Relaxed structures from a DFT study of one Ir atom on free-standing monolayer 1H-MoSe2 with O in place of one Se of the upper face

They can include metastable forms and reference structures, such as a clean host or a free molecule. Learned potentials proposed many of the starting structures, and made any amorphous part.

A slab (IrMo27OSe53, net moment 3 μB), relaxed in r2SCAN+rVV10:
82
Lattice="14.8664 8.5831 0 -14.8664 8.5831 0 0 0 17" pbc="T T F"
Se 0.065 0.285 6.642
Se 1.677 3.222 6.741
Se 4.926 2.864 6.939
Se -1.671 2.974 6.885
Se 3.338 5.832 6.948
Se -0.037 5.873 6.918
Se -3.481 11.287 6.928
Se -1.843 14.074 6.923
Se 1.724 14.171 6.924
Se 5.038 14.195 6.9
Se -6.619 5.661 6.978
Se -3.347 5.728 6.956
Se 6.607 5.709 6.974
Se -8.336 8.535 6.966
Se -5.056 8.51 6.972
Se 8.319 8.548 6.988
Se 11.668 8.533 6.971
Se -11.678 8.58 6.957
Se -1.719 8.588 6.973
Se 1.66 8.616 6.973
Se 5.007 8.58 6.982
Se -6.692 11.383 6.973
Se -0.056 11.367 7.015
Se 3.348 11.369 6.964
Se 6.64 11.382 6.991
Se 9.926 11.396 6.969
Se -5.01 14.23 6.976
Mo 1.558 1.473 8.425
Mo -1.497 1.078 8.505
Mo 0.006 3.965 8.535
Mo 1.161 16.203 8.479
Mo -3.302 3.823 8.604
Mo 6.551 3.793 8.624
Mo 3.291 3.909 8.575
Mo -8.286 6.614 8.631
Mo -4.999 6.627 8.637
Mo 8.26 6.636 8.639
Mo -1.705 6.698 8.616
Mo 1.649 6.724 8.611
Mo 4.983 6.693 8.637
Mo -9.988 9.542 8.592
Mo -6.699 9.476 8.635
Mo -3.425 9.459 8.64
Mo -0.033 9.487 8.639
Mo 3.345 9.51 8.648
Mo 9.999 9.495 8.624
Mo -1.912 12.177 8.635
Mo -5.042 12.301 8.636
Mo 1.734 12.27 8.646
Mo 4.98 12.343 8.646
Mo 8.279 12.344 8.641
Ir -0.17 14.241 8.623
Mo 3.489 15.092 8.602
Mo -3.333 15.158 8.614
Mo 6.661 9.494 8.652
O 0.142 0.428 9.53
Se -11.806 8.601 10.118
Se -1.59 2.899 10.221
Se 11.783 8.552 10.2
Se 4.876 2.85 10.256
Se 1.611 3.067 10.28
Se -6.622 5.667 10.298
Se -3.323 5.699 10.285
Se 6.602 5.695 10.296
Se -0.029 5.792 10.257
Se 3.308 5.771 10.273
Se -8.378 8.549 10.274
Se -5.061 8.507 10.305
Se 8.347 8.548 10.294
Se -1.714 8.562 10.293
Se 1.651 8.582 10.296
Se 5.002 8.564 10.314
Se -3.479 11.292 10.349
Se -6.705 11.386 10.294
Se -0.061 11.367 10.27
Se 3.343 11.375 10.335
Se 6.645 11.391 10.307
Se 9.965 11.395 10.281
Se -1.839 14.096 10.322
Se -4.99 14.24 10.286
Se 1.7 14.233 10.299
Se 5.008 14.23 10.358

A slab (IrMo27OSe53, net moment 3 μB), relaxed in r2SCAN+rVV10:
82
Lattice="14.8664 8.5831 0 -14.8664 8.5831 0 0 0 17" pbc="T T F"
Se -14.596 8.548 6.638
Se 7.972 8.436 6.847
Se 11.236 8.445 6.837
Se -11.312 8.506 6.785
Se 1.767 2.868 6.889
Se -1.582 3.009 6.871
Se 6.514 5.638 6.938
Se -9.806 5.664 6.907
Se -6.524 5.672 6.948
Se 3.285 5.724 6.935
Se 0.043 5.821 6.901
Se -3.26 5.852 6.873
Se -8.142 8.533 6.922
Se 1.633 8.634 6.943
Se -9.865 11.4 6.913
Se -6.594 11.405 6.941
Se 6.629 11.402 6.949
Se 0 11.506 6.941
Se 3.315 11.452 6.938
Se -5.07 14.235 6.932
Se 1.724 14.289 6.872
Se -1.631 14.414 6.933
Se -4.901 8.605 6.959
Se 4.854 8.562 6.951
Se -1.624 8.65 6.956
Se 9.983 11.339 7.017
Se -3.277 11.49 6.957
Ir -0.651 1.296 8.403
Mo -12.931 9.381 8.429
Mo 0.084 3.942 8.547
Mo -11.457 6.662 8.523
Mo 11.834 10.129 8.547
Mo 0.147 15.394 8.474
Mo 3.354 3.79 8.567
Mo -3.226 4.085 8.593
Mo -8.178 6.635 8.588
Mo 4.9 6.644 8.61
Mo 8.112 6.601 8.604
Mo 11.434 6.625 8.571
Mo -4.893 6.688 8.613
Mo -1.615 6.728 8.605
Mo 1.651 6.721 8.601
Mo 9.49 9.229 8.591
Mo -9.813 9.471 8.56
Mo -6.561 9.517 8.609
Mo 6.5 9.483 8.612
Mo -3.267 9.583 8.619
Mo 0.011 9.604 8.611
Mo 3.26 9.561 8.613
Mo -8.264 12.332 8.599
Mo -4.977 12.373 8.609
Mo 1.675 12.441 8.581
Mo 4.987 12.374 8.593
Mo 8.285 12.353 8.605
Mo -1.625 12.493 8.593
O -14.465 8.545 9.506
Se 1.714 2.752 10.145
Se -1.528 2.884 10.228
Se -9.861 5.704 10.229
Se -11.449 8.522 10.226
Se 9.996 11.329 10.168
Se -9.901 11.374 10.239
Se 1.69 14.398 10.191
Se -1.568 14.509 10.168
Se 6.517 5.629 10.275
Se -6.546 5.676 10.259
Se 3.272 5.68 10.255
Se 9.825 5.674 10.26
Se -3.248 5.828 10.34
Se 0.044 5.759 10.269
Se -8.195 8.535 10.254
Se 11.299 8.464 10.285
Se -4.91 8.603 10.274
Se -1.617 8.641 10.272
Se 1.632 8.623 10.278
Se 4.855 8.559 10.277
Se -6.604 11.409 10.274
Se 6.619 11.417 10.261
Se -3.263 11.513 10.262
Se 0.011 11.537 10.255
Se 3.302 11.485 10.258
Se 7.995 8.44 10.362

A slab (IrMo27OSe53, net moment 1 μB), relaxed in r2SCAN+rVV10:
82
Lattice="14.8664 8.5831 0 -14.8664 8.5831 0 0 0 17" pbc="T T F"
Se 0.155 0.1 6.463
Se -1.665 2.875 6.736
Se 1.706 2.97 6.667
Se -11.45 8.592 6.667
Se 1.647 14.303 6.736
Se 4.997 2.896 6.753
Se -9.879 5.706 6.773
Se -6.577 5.694 6.829
Se -3.296 5.687 6.848
Se -0.007 5.774 6.773
Se 3.31 5.793 6.778
Se 6.604 5.751 6.842
Se -8.204 8.569 6.778
Se -4.927 8.573 6.838
Se -1.655 8.611 6.848
Se 1.633 8.64 6.829
Se 4.952 8.629 6.838
Se -6.593 11.443 6.842
Se 6.621 11.443 6.848
Se 3.268 11.484 6.848
Se 9.886 5.719 6.943
Se 8.29 8.583 6.916
Se 9.928 11.385 6.883
Se -3.298 11.487 6.916
Se -0.052 11.504 6.883
Se 11.599 8.492 7.047
Se -1.722 14.398 7.047
Mo 1.733 1.011 8.236
Mo -1.317 0.925 8.298
Mo 0.133 15.58 8.298
Mo 0.018 3.824 8.377
Mo 3.322 3.849 8.392
Mo -11.555 6.703 8.377
Mo -9.881 9.552 8.392
Mo -6.593 3.809 8.513
Mo -3.272 3.761 8.505
Mo 6.589 3.815 8.471
Mo -8.253 6.673 8.451
Mo -4.944 6.659 8.495
Mo -1.638 6.675 8.478
Mo 1.643 6.699 8.451
Mo 4.93 6.705 8.478
Mo -6.605 9.516 8.478
Mo -3.308 9.529 8.521
Mo -0.007 9.569 8.513
Mo 3.286 9.571 8.495
Mo 6.589 9.553 8.521
Mo 4.952 12.427 8.478
Mo 1.612 12.468 8.505
Mo 8.204 6.649 8.566
Mo 9.917 9.534 8.603
Mo -5.016 12.38 8.566
Mo -1.66 12.42 8.603
Mo 11.361 6.57 8.781
O 0.291 0.179 9.359
Se 1.671 2.831 9.997
Se -11.588 8.631 9.997
Se -1.537 2.742 10.066
Se 4.92 2.851 10.079
Se -6.618 5.732 10.143
Se -3.272 5.693 10.141
Se 0.017 5.684 10.095
Se 3.276 5.715 10.101
Se -9.945 5.772 10.095
Se -8.289 8.579 10.101
Se 1.646 8.585 10.143
Se 3.285 11.502 10.141
Se 1.597 14.481 10.066
Se -4.931 2.887 10.199
Se 6.511 5.7 10.165
Se -4.967 8.557 10.156
Se -1.643 8.566 10.161
Se 4.918 8.602 10.156
Se 8.186 8.584 10.208
Se -6.684 11.388 10.165
Se -3.349 11.396 10.208
Se 0.026 11.468 10.199
Se 6.588 11.476 10.16
Se 9.678 5.598 10.323
Ir 13.439 7.77 10.321
Se 11.22 8.444 10.537
Se -1.953 14.093 10.537

A slab (IrMo27OSe53, net moment 3 μB), relaxed in r2SCAN+rVV10:
82
Lattice="14.8664 8.5831 0 -14.8664 8.5831 0 0 0 17" pbc="T T F"
Se -14.67 8.507 6.627
Se -11.4 8.561 6.84
Se 1.836 14.215 6.792
Se 1.687 2.908 6.946
Se -1.636 3.114 6.886
Se 9.67 5.591 6.872
Se -9.803 5.698 6.928
Se 0.026 5.944 6.89
Se 11.32 8.442 6.862
Se -4.945 2.86 6.951
Se 4.951 2.862 6.955
Se -6.552 5.725 6.969
Se 6.498 5.701 6.976
Se -3.286 5.822 6.951
Se 3.267 5.761 6.973
Se 8.16 8.541 6.966
Se -8.205 8.572 6.957
Se -4.938 8.62 6.98
Se 4.923 8.589 6.977
Se -1.655 8.683 6.98
Se 1.655 8.677 6.973
Se -6.659 11.404 6.98
Se 3.346 11.441 6.96
Se 6.63 11.43 6.967
Se -3.322 11.492 6.976
Se -0.01 11.511 6.957
Se -1.68 14.407 6.969
Ir -0.66 1.558 8.375
Mo -11.476 6.669 8.545
Mo 13.153 8.042 8.463
Mo -13.053 9.391 8.479
Mo 0.346 15.211 8.457
Mo -6.583 3.808 8.619
Mo 3.309 3.827 8.607
Mo 6.562 3.795 8.638
Mo -3.333 3.908 8.586
Mo 0.031 4.129 8.567
Mo 11.145 6.521 8.588
Mo 8.148 6.611 8.633
Mo -8.207 6.673 8.616
Mo -4.922 6.718 8.633
Mo 4.894 6.69 8.644
Mo -1.622 6.773 8.624
Mo 1.634 6.779 8.631
Mo -9.879 9.516 8.601
Mo -6.606 9.523 8.643
Mo 6.567 9.527 8.636
Mo 9.81 9.522 8.598
Mo -3.31 9.603 8.643
Mo 0.006 9.629 8.634
Mo 3.308 9.575 8.641
Mo -5.029 12.375 8.637
Mo 1.692 12.441 8.593
Mo 4.992 12.405 8.614
Mo -1.658 12.463 8.608
O -14.624 8.464 9.503
Se -1.588 2.926 10.139
Se -1.617 14.521 10.126
Se 1.626 2.808 10.161
Se 11.456 8.503 10.24
Se -4.917 2.852 10.255
Se -9.864 5.73 10.256
Se -6.567 5.719 10.279
Se 3.25 5.724 10.287
Se 6.508 5.699 10.306
Se -3.271 5.769 10.282
Se 0.016 5.871 10.329
Se -11.535 8.553 10.252
Se -8.251 8.565 10.288
Se -4.939 8.609 10.306
Se 4.926 8.596 10.31
Se 8.201 8.556 10.282
Se -1.647 8.669 10.293
Se 1.648 8.671 10.303
Se -9.95 11.42 10.279
Se -6.659 11.41 10.305
Se 6.627 11.449 10.282
Se -3.297 11.519 10.287
Se 3.323 11.488 10.278
Se 0.002 11.554 10.271
Se 1.759 14.344 10.275
Se 9.717 5.628 10.373

A slab (IrMo27OSe53, net moment 3 μB), relaxed in r2SCAN+rVV10:
82
Lattice="14.8664 8.5831 0 -14.8664 8.5831 0 0 0 17" pbc="T T F"
Se -1.498 3.469 6.578
Se 11.115 8.15 6.578
Se -4.984 2.88 6.852
Se -3.311 5.943 6.924
Se 8.066 8.483 6.923
Se -14.807 8.551 6.878
Se 1.716 2.833 7.016
Se -9.885 5.709 7.032
Se -6.602 5.758 7.001
Se 0.077 5.862 7.042
Se -11.503 8.57 7.011
Se 6.581 11.426 7.001
Se -5.036 14.172 7.042
Se -1.593 14.267 7.016
Se 1.695 14.264 7.011
Se 3.311 5.709 7.086
Se 6.558 5.667 7.07
Se -8.241 8.589 7.067
Se -4.954 8.646 7.074
Se 1.668 8.611 7.094
Se 4.904 8.554 7.074
Se -1.627 8.657 7.07
Se -9.894 11.428 7.079
Se -6.621 11.42 7.093
Se -3.286 11.448 7.086
Se 0.025 11.441 7.079
Se 3.309 11.429 7.067
Ir -2.653 1.534 7.216
Mo -3.238 3.992 8.449
Mo 9.792 9.395 8.449
Mo -6.595 3.81 8.6
Mo 0.044 3.857 8.6
Mo -13.212 9.445 8.619
Mo -3.316 15.204 8.6
Mo 0.083 15.306 8.619
Mo 3.311 3.782 8.725
Mo 8.217 6.649 8.683
Mo -11.543 6.667 8.678
Mo -8.24 6.667 8.695
Mo -4.945 6.702 8.677
Mo -1.648 6.729 8.683
Mo 1.686 6.703 8.748
Mo 4.948 6.653 8.746
Mo -9.903 9.517 8.724
Mo 6.592 9.518 8.677
Mo -3.285 9.558 8.746
Mo -4.96 12.358 8.748
Mo -1.618 12.412 8.725
Mo 1.676 12.404 8.724
Mo 4.975 12.389 8.695
Mo -6.612 9.533 8.751
Mo 3.307 9.546 8.751
Mo 0.02 9.556 8.755
Mo -8.264 12.375 8.755
Mo -1.347 0.78 8.856
O -14.643 8.456 9.725
Se -4.849 2.802 10.084
Se -1.633 2.882 10.209
Se 11.556 8.56 10.209
Se 1.601 2.776 10.3
Se -9.895 5.715 10.348
Se -6.573 5.669 10.313
Se -3.29 5.699 10.298
Se 0.001 5.701 10.331
Se 9.932 5.735 10.33
Se -11.598 8.562 10.347
Se 8.288 8.587 10.298
Se 6.672 11.445 10.313
Se -1.602 14.395 10.3
Se 1.655 14.35 10.347
Se 3.303 5.686 10.404
Se 6.614 5.714 10.396
Se -8.262 8.546 10.388
Se -4.944 8.567 10.385
Se -1.639 8.585 10.396
Se 1.667 8.595 10.422
Se 4.977 8.585 10.385
Se -9.925 11.411 10.399
Se -6.608 11.429 10.422
Se -3.27 11.466 10.404
Se 0.024 11.476 10.399
Se 3.336 11.469 10.388

A slab (IrMo27OSe53, net moment 3 μB), relaxed in r2SCAN+rVV10:
82
Lattice="14.8664 8.5831 0 -14.8664 8.5831 0 0 0 17" pbc="T T F"
Se -2.258 14.13 6.578
Se 2.248 14.129 6.577
Se -0.006 0.064 6.877
Se -3.495 11.322 6.924
Se 3.484 11.322 6.924
Se -0.006 11.403 6.852
Se -1.674 2.915 7.012
Se 1.663 2.915 7.012
Se -9.759 5.714 7.043
Se -0.005 5.747 7.033
Se 9.748 5.714 7.043
Se -11.563 8.649 7.016
Se -1.689 8.564 7.002
Se 1.678 8.564 7.002
Se 11.552 8.649 7.016
Se -4.953 2.879 7.08
Se 4.942 2.879 7.08
Se -6.583 5.717 7.094
Se -3.321 5.729 7.068
Se 3.31 5.729 7.068
Se 6.572 5.717 7.094
Se -5.014 8.548 7.075
Se 5.003 8.548 7.075
Se -8.275 8.591 7.086
Se 8.264 8.591 7.087
Se -6.688 11.424 7.071
Se 6.677 11.424 7.071
Ir -0.005 14.095 7.216
Mo -1.842 12.36 8.45
Mo 1.831 12.36 8.449
Mo -1.577 0.998 8.619
Mo 1.566 0.997 8.619
Mo -11.512 6.687 8.6
Mo 11.501 6.688 8.6
Mo -0.006 9.544 8.601
Mo -3.294 3.827 8.725
Mo -0.005 3.832 8.679
Mo 3.283 3.827 8.725
Mo -8.226 6.687 8.749
Mo -1.657 6.691 8.696
Mo 1.647 6.691 8.696
Mo 8.215 6.687 8.749
Mo -6.639 9.537 8.746
Mo -3.336 9.528 8.678
Mo 3.325 9.527 8.678
Mo 6.628 9.537 8.746
Mo -9.944 9.554 8.725
Mo 9.933 9.554 8.725
Mo -5.008 12.37 8.684
Mo 4.997 12.37 8.684
Mo -6.588 3.817 8.756
Mo 6.577 3.817 8.756
Mo -4.953 6.668 8.752
Mo 4.942 6.669 8.752
Mo -0.005 15.605 8.855
O -0.006 0.252 9.724
Se -0.006 11.56 10.084
Se -1.683 14.307 10.209
Se 1.672 14.306 10.209
Se -1.619 2.837 10.347
Se 1.608 2.837 10.348
Se -0.005 5.734 10.349
Se -11.67 8.576 10.3
Se -1.627 8.634 10.314
Se 1.616 8.634 10.314
Se 11.659 8.576 10.301
Se -3.294 11.462 10.299
Se 3.283 11.462 10.299
Se -4.941 14.312 10.331
Se 4.93 14.311 10.331
Se -4.923 2.861 10.4
Se 4.912 2.861 10.4
Se -6.597 5.724 10.423
Se -3.274 5.733 10.39
Se 3.263 5.733 10.39
Se 6.586 5.724 10.423
Se -8.299 8.596 10.405
Se -4.951 8.596 10.385
Se 4.94 8.596 10.386
Se 8.288 8.596 10.405
Se -6.619 11.449 10.397
Se 6.608 11.449 10.397

A slab (IrMo27OSe53, net moment 3 μB), relaxed in r2SCAN+rVV10:
82
Lattice="14.8664 8.5831 0 -14.8664 8.5831 0 0 0 17" pbc="T T F"
Se -0.006 0.129 6.639
Se 2.054 14.126 6.644
Se -2.058 14.132 6.652
Se -4.963 2.864 6.95
Se -1.681 2.897 6.881
Se 1.67 2.898 6.88
Se 4.952 2.864 6.949
Se -9.828 5.723 6.947
Se -3.317 5.729 6.935
Se -0.005 5.739 6.91
Se 3.307 5.729 6.935
Se 9.819 5.723 6.949
Se -11.564 8.6 6.93
Se -4.99 8.566 6.949
Se -1.673 8.573 6.912
Se 1.662 8.573 6.911
Se 4.98 8.565 6.948
Se 11.552 8.6 6.932
Se -3.386 11.381 6.905
Se -0.006 11.424 6.88
Se 3.377 11.379 6.904
Se -6.595 5.717 6.958
Se 6.586 5.716 6.959
Se -8.27 8.587 6.96
Se 8.26 8.586 6.961
Se -6.644 11.433 6.952
Se 6.635 11.432 6.951
Ir 0 14.992 7.317
Mo -1.613 1.007 8.51
Mo 1.601 1.007 8.509
Mo -0.005 3.816 8.548
Mo -0.005 9.53 8.547
Mo -1.714 12.376 8.502
Mo 1.704 12.376 8.499
Mo -6.599 3.814 8.619
Mo -3.297 3.824 8.59
Mo 3.286 3.823 8.59
Mo 6.588 3.813 8.619
Mo -11.51 6.679 8.577
Mo -8.231 6.679 8.622
Mo -4.954 6.67 8.613
Mo -1.656 6.678 8.579
Mo 1.645 6.677 8.579
Mo 4.944 6.669 8.613
Mo 8.221 6.679 8.624
Mo 11.498 6.682 8.582
Mo -9.934 9.546 8.608
Mo -6.626 9.535 8.618
Mo -3.325 9.515 8.586
Mo 3.315 9.513 8.585
Mo 6.616 9.535 8.618
Mo 9.922 9.547 8.61
Mo -4.99 12.384 8.596
Mo 4.981 12.384 8.595
Mo -0.005 15.573 9.492
O -0.006 0.287 9.633
Se -0.004 11.477 10.141
Se -1.627 2.847 10.226
Se 1.616 2.847 10.225
Se -0.005 5.71 10.226
Se -11.65 8.604 10.211
Se -1.642 8.589 10.231
Se 1.632 8.588 10.231
Se 11.638 8.606 10.214
Se -3.307 11.427 10.22
Se 3.296 11.427 10.218
Se -4.934 2.867 10.266
Se 4.923 2.865 10.265
Se -9.885 5.723 10.254
Se -6.591 5.718 10.284
Se -3.285 5.722 10.257
Se 3.274 5.721 10.256
Se 6.58 5.718 10.285
Se 9.874 5.723 10.256
Se -8.284 8.592 10.277
Se -4.96 8.58 10.267
Se 4.949 8.579 10.267
Se 8.272 8.592 10.278
Se -6.623 11.441 10.275
Se 6.612 11.442 10.275
Se -1.826 14.211 10.361
Se 1.816 14.21 10.359

A slab (IrMo27OSe53, net moment 3 μB), relaxed in r2SCAN+rVV10:
82
Lattice="14.8664 8.5831 0 -14.8664 8.5831 0 0 0 17" pbc="T T F"
Se -1.625 3.181 6.663
Se 11.345 8.422 6.674
Se -3.296 6.001 6.75
Se 8.04 8.451 6.756
Se 9.92 11.437 6.795
Se 6.531 5.643 6.917
Se -9.87 5.705 6.938
Se -6.587 5.752 6.874
Se 0.045 5.783 6.924
Se 4.889 8.543 6.922
Se -8.237 8.578 6.94
Se 1.655 8.605 6.941
Se -4.944 8.678 6.917
Se -1.606 8.692 6.922
Se -6.626 11.434 6.934
Se 3.319 11.44 6.948
Se 6.598 11.422 6.875
Se -5.029 14.224 6.874
Se 1.673 2.768 7.001
Se 3.284 5.669 6.954
Se -11.51 8.555 6.981
Se -9.926 11.4 6.96
Se -3.259 11.506 6.951
Se 0.037 11.498 6.963
Se 1.708 14.3 6.985
Se -1.543 14.381 7.012
Se -14.836 8.592 7.075
Mo -2.917 1.713 8.225
Mo -3.233 4.193 8.394
Mo 9.646 9.284 8.402
Mo -6.584 3.808 8.475
Mo 8.182 6.623 8.542
Mo -4.93 6.741 8.535
Mo -1.64 6.768 8.547
Mo 6.577 9.495 8.538
Mo -3.4 15.169 8.527
Mo 3.308 3.767 8.634
Mo 0.024 3.851 8.558
Mo -11.481 6.64 8.634
Mo 4.928 6.638 8.593
Mo -8.204 6.659 8.581
Mo 1.663 6.696 8.601
Mo -9.861 9.507 8.631
Mo -6.598 9.549 8.596
Mo 3.302 9.53 8.601
Mo -3.275 9.593 8.59
Mo 0.032 9.586 8.61
Mo -8.28 12.36 8.606
Mo -4.976 12.391 8.59
Mo -1.602 12.442 8.628
Mo 1.704 12.395 8.636
Mo 5.003 12.37 8.583
Mo -13.116 9.394 8.71
Mo 0.2 15.318 8.705
Ir -1.007 0.737 9.153
Se 10.072 11.349 9.936
O -14.266 8.289 9.98
Se 11.583 8.52 10.136
Se -1.613 2.95 10.215
Se -6.53 5.67 10.188
Se 6.577 5.687 10.247
Se 9.857 5.705 10.234
Se -3.282 5.845 10.236
Se -0.003 5.755 10.218
Se 8.179 8.507 10.234
Se -4.932 8.615 10.233
Se -1.629 8.636 10.247
Se 4.952 8.563 10.237
Se 6.699 11.415 10.19
Se 1.638 2.817 10.281
Se -9.817 5.676 10.261
Se 3.291 5.7 10.268
Se -11.431 8.519 10.337
Se -8.196 8.546 10.267
Se 1.662 8.594 10.271
Se -9.901 11.414 10.29
Se -6.607 11.437 10.264
Se 3.368 11.423 10.268
Se -3.287 11.489 10.258
Se 0.029 11.475 10.29
Se 1.772 14.258 10.336
Se -1.617 14.395 10.251

A slab (IrMo27OSe53, net moment 3 μB), relaxed in r2SCAN+rVV10:
82
Lattice="14.8664 8.5831 0 -14.8664 8.5831 0 0 0 17" pbc="T T F"
Se -14.367 8.332 6.36
Se -11.338 8.54 6.878
Se 1.799 14.167 6.88
Se 1.652 2.916 6.968
Se -9.769 5.647 7.01
Se -9.89 11.44 7.037
Se 0.013 11.45 7.035
Se -1.696 14.323 6.995
Se -1.643 3.013 7.07
Se -6.512 5.666 7.148
Se 3.294 5.721 7.086
Se 6.569 5.691 7.116
Se 9.828 5.691 7.107
Se -0.007 5.79 7.119
Se -3.286 5.87 7.107
Se 8.175 8.498 7.118
Se -8.167 8.551 7.056
Se -4.929 8.623 7.129
Se -1.636 8.648 7.109
Se 1.663 8.595 7.086
Se 4.956 8.555 7.127
Se -6.612 11.439 7.097
Se 3.38 11.393 7.053
Se 6.714 11.398 7.147
Se -3.31 11.476 7.095
Se 11.558 8.511 7.176
Se 10.076 11.344 7.388
Ir -1.018 0.787 8.014
Mo -13.142 9.395 8.373
Mo 0.174 15.33 8.378
Mo -11.478 6.641 8.562
Mo 0.006 3.85 8.739
Mo 3.292 3.757 8.684
Mo -8.207 6.656 8.73
Mo -9.862 9.51 8.664
Mo 0.03 9.59 8.741
Mo -8.288 12.361 8.75
Mo 1.702 12.391 8.657
Mo 5.005 12.371 8.728
Mo -1.605 12.45 8.69
Mo 4.923 6.634 8.774
Mo 8.179 6.621 8.816
Mo -4.932 6.744 8.817
Mo 1.66 6.698 8.754
Mo -1.645 6.781 8.802
Mo -6.604 9.549 8.759
Mo 3.304 9.533 8.752
Mo 6.584 9.493 8.816
Mo -3.277 9.6 8.775
Mo -4.982 12.391 8.769
Mo -3.406 15.164 8.785
Mo -6.575 3.803 8.858
Mo -3.223 4.197 8.93
Mo 9.667 9.276 8.93
Mo -2.895 1.717 9.085
O -14.644 8.468 9.358
Se 1.609 2.641 10.229
Se -11.612 8.544 10.203
Se 1.662 14.393 10.194
Se -1.466 14.479 10.224
Se -9.921 5.732 10.332
Se 3.266 5.637 10.394
Se 6.529 5.639 10.447
Se 0.038 5.761 10.408
Se 4.891 8.549 10.438
Se -8.274 8.568 10.383
Se 1.654 8.61 10.413
Se -4.952 8.678 10.442
Se -1.602 8.699 10.438
Se -9.958 11.376 10.365
Se -6.636 11.432 10.425
Se -3.243 11.532 10.399
Se 0.043 11.531 10.36
Se 3.309 11.474 10.374
Se -4.92 2.845 10.529
Se -6.605 5.749 10.458
Se 6.593 11.438 10.457
Se -5.014 14.236 10.474
Se -1.607 3.15 10.64
Se -3.295 5.993 10.593
Se 11.412 8.427 10.629
Se 8.064 8.457 10.592

A slab (IrMo27OSe53, net moment 3 μB), relaxed in r2SCAN+rVV10:
82
Lattice="14.8664 8.5831 0 -14.8664 8.5831 0 0 0 17" pbc="T T F"
Se -14.36 8.295 6.539
Se -1.762 3.151 6.909
Se 11.272 8.548 6.909
Se 1.658 2.865 7.031
Se -11.397 8.57 7.005
Se 1.754 14.18 7.006
Se -1.644 14.311 7.033
Se -5.031 2.913 7.108
Se 4.977 2.879 7.089
Se -9.851 5.696 7.08
Se 3.297 5.727 7.105
Se 6.596 5.735 7.12
Se 9.88 5.716 7.091
Se -6.608 5.753 7.128
Se -3.353 5.797 7.108
Se -0.003 5.768 7.09
Se -8.209 8.598 7.108
Se -4.952 8.624 7.129
Se -1.662 8.601 7.12
Se 1.645 8.587 7.118
Se 4.931 8.573 7.128
Se 8.18 8.602 7.108
Se 0.003 11.429 7.09
Se 3.324 11.406 7.108
Se 6.588 11.442 7.128
Se -6.607 11.462 7.118
Se -3.303 11.46 7.106
Ir -1.435 0.844 7.155
Mo -13.159 9.436 8.558
Mo 0.123 15.271 8.561
Mo -0.028 3.825 8.692
Mo 3.291 3.792 8.727
Mo -11.526 6.663 8.681
Mo 11.55 6.709 8.694
Mo -9.875 9.547 8.742
Mo -1.63 12.433 8.729
Mo 1.669 12.373 8.744
Mo -6.647 3.846 8.789
Mo 6.604 3.828 8.771
Mo -3.419 3.891 8.756
Mo -8.257 6.698 8.772
Mo -4.967 6.729 8.794
Mo -1.665 6.689 8.771
Mo 1.641 6.677 8.766
Mo 4.937 6.668 8.782
Mo 8.25 6.694 8.771
Mo -0.005 9.546 8.772
Mo 3.29 9.527 8.787
Mo 6.565 9.533 8.793
Mo -6.598 9.567 8.787
Mo -3.299 9.57 8.783
Mo 9.798 9.612 8.755
Mo -4.954 12.42 8.766
Mo 4.945 12.398 8.772
Mo -1.345 0.785 9.435
O -14.571 8.42 9.684
Se 1.601 2.735 10.291
Se -11.589 8.581 10.327
Se 1.65 14.341 10.329
Se -1.56 14.424 10.294
Se -5.01 2.901 10.439
Se 4.935 2.863 10.408
Se -9.931 5.742 10.406
Se -0.005 5.692 10.4
Se 3.276 5.679 10.417
Se 6.605 5.728 10.433
Se -6.626 5.76 10.445
Se -3.324 5.763 10.445
Se 9.943 5.755 10.401
Se -8.262 8.606 10.434
Se -1.651 8.596 10.434
Se 1.631 8.575 10.437
Se 8.223 8.593 10.445
Se 3.291 11.447 10.434
Se -6.604 11.48 10.437
Se -3.273 11.502 10.418
Se -0.005 11.473 10.41
Se 6.573 11.454 10.445
Se -1.682 2.97 10.459
Se -4.95 8.631 10.454
Se 4.925 8.566 10.453
Se 11.461 8.567 10.461
